Relaxed surfaces of Ca4Tb3PrAl4Te16 (P1)

Miller indices refer to the conventional cell with roughly a = 15.4 Å, b = 8.9 Å, c = 7.2 Å, alpha = 90.1°, beta = 89.9°, gamma = 89.7°. A slab's termination, or an adsorbate's site, needn't be the most stable one. Unless it was free, the lattice is the bulk crystal's, which may come from another functional.

A (10-1) slab (8 Al, 8 Ca, 2 Pr, 6 Tb and 32 Te atoms), relaxed in r2SCAN+rVV10 with the first 20 atoms held:
56
Lattice="8.959 0 0 0.0755 16.9516 0 0 0 28.2467" pbc="T T F"
Te 2.281 10.388 11.884
Te 6.755 10.255 11.999
Ca 6.782 4.778 12.512
Ca 6.75 13.355 12.627
Al 2.276 2.447 12.862
Te 6.747 16.437 12.986
Te 2.364 16.731 12.954
Te 4.664 6.95 13.554
Te 8.85 6.97 13.56
Al 6.75 8.477 13.968
Al 2.279 11.452 14.278
Te 0.184 12.978 14.686
Te 4.358 12.995 14.696
Te 6.674 3.233 15.219
Te 2.279 3.47 15.235
Al 6.664 0.621 15.3
Ca 2.27 6.563 15.628
Pr 2.247 15.235 15.694
Te 2.271 9.695 16.229
Te 6.749 9.579 16.342
Te 0.138 9.991 8.101
Te 4.437 9.998 8.109
Al 2.289 8.689 8.216
Te 6.678 0.272 8.582
Te 2.307 0.449 8.646
Al 6.768 14.845 9.248
Ca 2.262 3.36 9.269
Pr 2.283 12.021 9.341
Te 2.281 6.61 9.686
Te 6.76 6.53 9.782
Te 8.849 13.808 10.263
Te 4.64 13.893 10.292
Tb 4.383 0.139 10.743
Ca 0.057 0.111 10.786
Tb 4.681 8.321 10.864
Tb 8.837 8.325 10.861
Te 0.193 3.144 11.433
Te 4.404 3.095 11.406
Te 8.788 16.827 16.776
Te 4.663 16.886 16.809
Ca 8.878 2.975 17.436
Tb 0.144 11.549 17.423
Tb 4.393 11.55 17.419
Tb 4.604 2.964 17.483
Te 4.416 6.084 17.928
Te 0.163 6.168 17.957
Te 2.271 13.462 18.359
Te 6.746 13.34 18.529
Al 2.261 5.153 18.943
Ca 6.756 7.932 18.955
Ca 6.753 16.558 18.995
Te 6.655 2.503 19.579
Te 2.283 2.745 19.578
Al 6.738 11.226 20.006
Te 4.573 9.968 20.109
Te 8.912 9.989 20.125

A (11-1) slab (8 Al, 8 Ca, 2 Pr, 6 Tb and 32 Te atoms), relaxed in r2SCAN+rVV10 with the first 16 atoms held:
56
Lattice="11.4639 0 0 4.5084 16.3412 0 0 0 26.9293" pbc="T T F"
Te 3.75 1.543 11.329
Te 2.008 5.712 11.403
Al 6.728 10.049 12.101
Te 4.463 9.08 12.989
Te 14.021 13.161 13.048
Te 6.001 4.809 13.144
Te 7.617 0.922 13.226
Al 5.354 2.278 13.208
Ca 8.926 3.823 13.535
Tb 11.19 11.911 13.571
Al 12.488 5.346 13.821
Te 11.849 2.755 13.881
Te 10.236 6.648 13.87
Te 8.362 10.741 14.025
Te 6.459 14.799 14.108
Al 4.193 13.814 14.989
Te 9.458 11.239 7.778
Te 4.144 8.937 8.639
Tb 6.907 10.107 8.715
Te 13.314 12.922 8.852
Al 11.019 11.918 9.708
Te 4.579 16.274 10.213
Te 9.695 3.99 10.429
Te 7.79 8.106 10.687
Tb 3.174 10.877 10.729
Te 6.053 12.157 10.661
Ca 10.674 6.841 10.865
Ca 4.867 6.865 10.931
Pr 13.223 15.279 10.95
Tb 0.859 2.763 10.953
Ca 7.269 15.048 11.116
Te 11.762 9.904 11.351
Te 10.225 13.851 11.376
Te 4.503 1.743 15.74
Te 2.663 6.063 15.685
Te 10.366 13.995 15.849
Te 12.229 10.128 15.88
Pr 1.371 1.011 16.111
Tb 5.392 4.675 16.148
Ca 3.792 9.029 16.089
Tb 7.487 12.641 16.058
Ca 7.424 0.451 16.177
Ca 9.509 8.482 16.314
Te 6.533 7.532 16.548
Te 14.771 15.697 16.576
Te 8.221 3.408 16.655
Te 4.723 11.932 16.709
Al 10.778 11.803 17.107
Al 10.235 4.36 17.887
Te 8.775 10.996 18.357
Te 12.19 2.875 18.557
Ca 1.947 5.831 18.701
Te 10.41 6.71 18.73
Al 5.181 7.065 18.687
Te 4.863 4.616 19.198
Te 3.335 8.652 19.221

A (01-1) slab (8 Al, 8 Ca, 2 Pr, 6 Tb and 32 Te atoms), relaxed in r2SCAN+rVV10 with the first 21 atoms held:
56
Lattice="11.4639 0 0 0.0405 15.3827 0 0 0 26.7436" pbc="T T F"
Al 6.721 8.932 11.271
Te 7.422 14.274 12.04
Ca 4.458 0.014 12.08
Te 1.533 1.075 12.051
Te 7.359 6.513 12.069
Tb 10.238 7.614 12.071
Te 1.614 8.8 12.063
Al 8.021 1.347 12.871
Al 2.26 6.354 12.865
Te 5.768 2.553 13.363
Te 11.459 5.14 13.367
Te 5.717 10.135 13.376
Te 11.471 12.81 13.404
Ca 2.78 11.341 13.542
Pr 8.492 11.758 13.551
Tb 0.987 0.015 14.846
Te 9.554 8.954 14.821
Te 3.79 13.98 14.824
Te 9.637 1.268 14.886
Te 3.894 6.346 14.909
Tb 6.722 7.6 14.884
Te 1.532 10.217 7.626
Te 7.178 12.631 7.732
Ca 10.08 11.481 8.226
Pr 4.28 11.549 8.343
Te 10.869 14.278 9.039
Te 5.187 1.181 9.171
Te 5.144 8.745 9.205
Te 10.9 6.459 9.339
Tb 2.104 7.784 9.344
Tb 7.829 15.195 9.269
Ca 6.125 3.713 10.581
Te 8.993 2.434 10.652
Ca 0.402 3.766 10.658
Te 3.266 5.196 10.715
Te 8.999 10.17 10.827
Te 3.146 12.828 10.848
Al 0.816 14.101 11.18
Te 2.043 2.537 16.267
Ca 5.046 3.429 16.293
Ca 10.73 3.991 16.274
Te 7.757 5.115 16.382
Al 0.109 8.591 16.363
Al 5.78 14.401 16.355
Te 2.033 10.203 16.478
Te 7.679 12.719 16.47
Tb 3.168 7.534 17.508
Ca 8.921 0.041 17.631
Te 6.021 8.818 17.666
Te 0.462 14.201 17.661
Te 0.29 6.597 17.88
Te 5.938 0.937 17.951
Al 0.666 1.292 18.062
Al 6.329 6.334 18.105
Te 10.254 2.576 19.081
Te 4.36 5.125 19.06
